Relaxed structures: I41/amd SrCu2O2(100) on P21/c TaON(100)

1 cell of SrCu2O2(100) on 2 of TaON(100), with [010] along [001]; the film is strained by +2.3% and −4.5% in the plane and +0.3% along its normal. The learned potential PET-MAD placed the film on the substrate, for up to three pairs of terminations. DFT then relaxed up to 6 Å on each side of the interface, with the rest of the substrate held and the rest of the film rigid, and the same atoms of each slab alone.

The interface (28 Cu, 32 N, 60 O, 14 Sr and 32 Ta atoms), relaxed in r2SCAN+rVV10:
166
Lattice="0 5.1739 0 -10.0627 0 0 0 0 51.2" pbc="T T F"
O -8.894 0.209 6.652
O -3.862 0.209 6.652
O -8.714 2.797 6.651
O -3.683 2.797 6.651
Ta -7.905 1.401 7.793
Ta -2.874 1.401 7.793
Ta -9.705 3.987 7.796
Ta -4.674 3.987 7.796
N -6.296 0.172 8.384
N -1.264 0.172 8.384
N -6.283 2.757 8.386
N -1.252 2.757 8.386
N -8.768 0.059 9.138
N -3.737 0.059 9.138
N -8.843 2.645 9.139
N -3.812 2.645 9.139
Ta -5.309 1.399 9.753
Ta -0.277 1.399 9.753
Ta -7.27 3.986 9.751
Ta -2.238 3.986 9.751
O -6.667 2.288 10.879
O -1.636 2.288 10.879
O -5.911 4.875 10.878
O -0.88 4.875 10.878
O -9.205 1.373 11.532
O -4.174 1.373 11.532
O -8.403 3.96 11.53
O -3.372 3.96 11.53
Ta -7.772 2.242 12.636
Ta -2.74 2.242 12.636
Ta -9.838 4.829 12.636
Ta -4.807 4.829 12.636
N -6.321 0.995 13.367
N -1.29 0.995 13.367
N -6.257 3.582 13.367
N -1.226 3.582 13.367
N -8.773 0.886 13.926
N -3.742 0.886 13.926
N -8.837 3.473 13.926
N -3.805 3.473 13.926
Ta -5.256 2.226 14.657
Ta -0.225 2.226 14.657
Ta -7.322 4.813 14.657
Ta -2.291 4.813 14.657
O -5.895 0.496 15.781
O -0.864 0.496 15.781
O -6.683 3.083 15.781
O -1.652 3.083 15.781
O -9.199 2.208 16.399
O -4.168 2.208 16.399
O -8.411 4.795 16.399
O -3.379 4.795 16.399
Ta -9.838 0.478 17.523
Ta -4.807 0.478 17.523
Ta -7.772 3.065 17.523
Ta -2.74 3.065 17.523
N -6.321 1.818 18.255
N -1.29 1.818 18.255
N -6.257 4.405 18.255
N -1.226 4.405 18.255
N -8.773 1.709 18.814
N -3.742 1.709 18.814
N -8.837 4.296 18.814
N -3.805 4.296 18.814
Ta -7.322 0.463 19.545
Ta -2.291 0.463 19.545
Ta -5.256 3.049 19.545
Ta -0.225 3.049 19.545
O -5.89 1.325 20.656
O -0.868 1.329 20.672
O -6.698 3.908 20.656
O -1.649 3.913 20.666
O -8.438 0.428 21.308
O -3.394 0.43 21.302
O -9.183 3.009 21.314
O -4.151 3.023 21.29
Ta -9.807 1.323 22.443
Ta -4.77 1.326 22.406
Ta -7.816 3.901 22.428
Ta -2.764 3.911 22.421
N -6.255 0.048 23
N -6.339 2.631 23.023
N -1.241 0.068 23.067
N -1.277 2.653 23.065
N -3.744 2.579 23.747
N -8.823 5.165 23.811
N -3.796 5.157 23.817
N -8.787 2.57 23.853
Ta -5.35 3.912 24.337
Ta -7.204 1.28 24.35
Ta -2.205 1.351 24.41
Ta -0.333 3.929 24.391
O -5.908 2.293 25.473
O -6.487 4.939 25.496
O -1.207 2.566 25.584
O -1.304 5.148 25.586
Cu -4.452 1.694 26.537
O -2.948 1.381 27.529
Sr -0.085 1.362 27.626
Sr -2.578 3.99 27.614
Cu -6.379 0.112 27.747
O -7.731 1.384 27.795
Cu -6.475 2.716 27.828
O -5.108 3.956 27.931
O -0.191 3.952 27.975
Cu -4.043 1.36 29.02
Cu -8.934 3.942 29.183
Cu -1.354 0.073 30.404
Sr -7.652 1.35 30.416
Cu -1.357 2.655 30.4
O -2.647 3.954 30.41
O -5.134 1.361 30.506
O -0.063 1.364 30.465
O -7.619 3.941 30.489
Sr -5.112 3.951 30.464
Cu -3.848 1.369 31.808
Cu -8.857 3.936 31.842
Cu -6.37 0.068 33.161
O -7.678 1.354 33.163
O -2.607 1.384 33.161
Sr -0.085 1.355 33.161
Cu -6.377 2.655 33.161
O -5.07 3.949 33.161
O -0.08 3.922 33.163
Sr -2.597 3.955 33.161
Cu -3.859 1.363 34.521
Cu -8.889 3.949 34.519
Cu -1.346 0.068 35.879
O -5.111 1.335 35.88
Sr -7.629 1.368 35.879
O -0.038 1.362 35.879
Cu -1.338 2.654 35.879
Sr -5.116 3.942 35.878
O -2.646 3.941 35.88
O -7.638 3.971 35.879
Cu -3.857 1.362 37.236
Cu -8.89 3.95 37.238
Cu -6.37 0.068 38.596
O -7.678 1.354 38.598
O -2.607 1.384 38.596
Sr -0.085 1.355 38.596
Cu -6.377 2.655 38.596
O -5.07 3.949 38.596
O -0.08 3.922 38.598
Sr -2.597 3.955 38.596
Cu -3.923 1.369 39.875
Cu -8.923 3.94 39.981
Cu -1.378 0.06 41.337
Sr -7.654 1.357 41.344
O -5.078 1.357 41.283
O -0.072 1.356 41.282
Cu -1.376 2.656 41.336
Sr -5.19 3.946 41.334
O -2.704 3.945 41.341
O -7.737 3.945 41.388
Cu -3.484 1.359 42.364
Cu -9.089 3.945 42.679
O -7.755 1.357 43.897
O -5.211 3.945 43.93
Sr -0.098 1.354 44.048
Sr -2.71 3.942 44.01
O -0.322 3.943 43.955
Cu -6.502 0.052 44.083
O -2.667 1.355 44.112
Cu -6.501 2.662 44.083
Cu -4.532 1.353 44.51

The strained slab of I41/amd SrCu2O2(100) alone (28 Cu, 28 O and 14 Sr atoms), relaxed in r2SCAN+rVV10:
70
Lattice="0 5.1739 0 -10.0627 0 0 0 0 30.72" pbc="T T F"
Cu -4.547 1.353 6.787
Cu -6.522 0.062 7.144
O -2.688 1.353 7.12
Cu -6.522 2.648 7.144
Sr -0.127 1.355 7.233
Sr -2.738 3.941 7.227
O -7.778 1.355 7.314
O -5.249 3.942 7.287
O -0.353 3.941 7.295
Cu -9.093 3.942 8.551
Cu -3.483 1.355 8.904
O -7.747 3.943 9.846
Cu -1.4 0.058 9.891
Sr -7.674 1.355 9.924
O -5.109 1.357 9.95
O -0.096 1.355 9.948
Cu -1.401 2.652 9.892
Sr -5.206 3.945 9.916
O -2.72 3.944 9.868
Cu -8.955 3.938 11.245
Cu -3.96 1.366 11.372
Cu -6.392 0.067 12.642
O -7.7 1.353 12.643
O -2.63 1.384 12.641
Sr -0.107 1.355 12.641
Cu -6.4 2.654 12.641
O -5.092 3.949 12.641
O -0.102 3.922 12.643
Sr -2.62 3.954 12.641
Cu -3.881 1.362 14.001
Cu -8.911 3.948 13.999
Cu -1.368 0.067 15.359
O -5.134 1.335 15.36
Sr -7.651 1.367 15.359
O -0.061 1.362 15.359
Cu -1.361 2.654 15.359
Sr -5.139 3.942 15.358
O -2.669 3.94 15.36
O -7.661 3.971 15.359
Cu -3.88 1.361 16.716
Cu -8.913 3.949 16.718
Cu -6.392 0.067 18.077
O -7.7 1.353 18.078
O -2.63 1.384 18.076
Sr -0.107 1.355 18.076
Cu -6.4 2.654 18.076
O -5.092 3.949 18.076
O -0.102 3.922 18.078
Sr -2.62 3.954 18.076
Cu -3.946 1.368 19.355
Cu -8.946 3.94 19.461
Cu -1.401 0.059 20.817
Sr -7.677 1.356 20.824
O -5.1 1.357 20.763
O -0.095 1.356 20.762
Cu -1.399 2.656 20.816
Sr -5.212 3.945 20.815
O -2.727 3.944 20.821
O -7.76 3.945 20.868
Cu -3.507 1.359 21.844
Cu -9.111 3.945 22.159
O -7.777 1.356 23.378
O -5.233 3.945 23.41
O -0.344 3.942 23.435
Sr -0.12 1.354 23.528
Sr -2.733 3.941 23.49
Cu -6.525 0.051 23.563
O -2.69 1.354 23.592
Cu -6.524 2.662 23.563
Cu -4.555 1.353 23.99
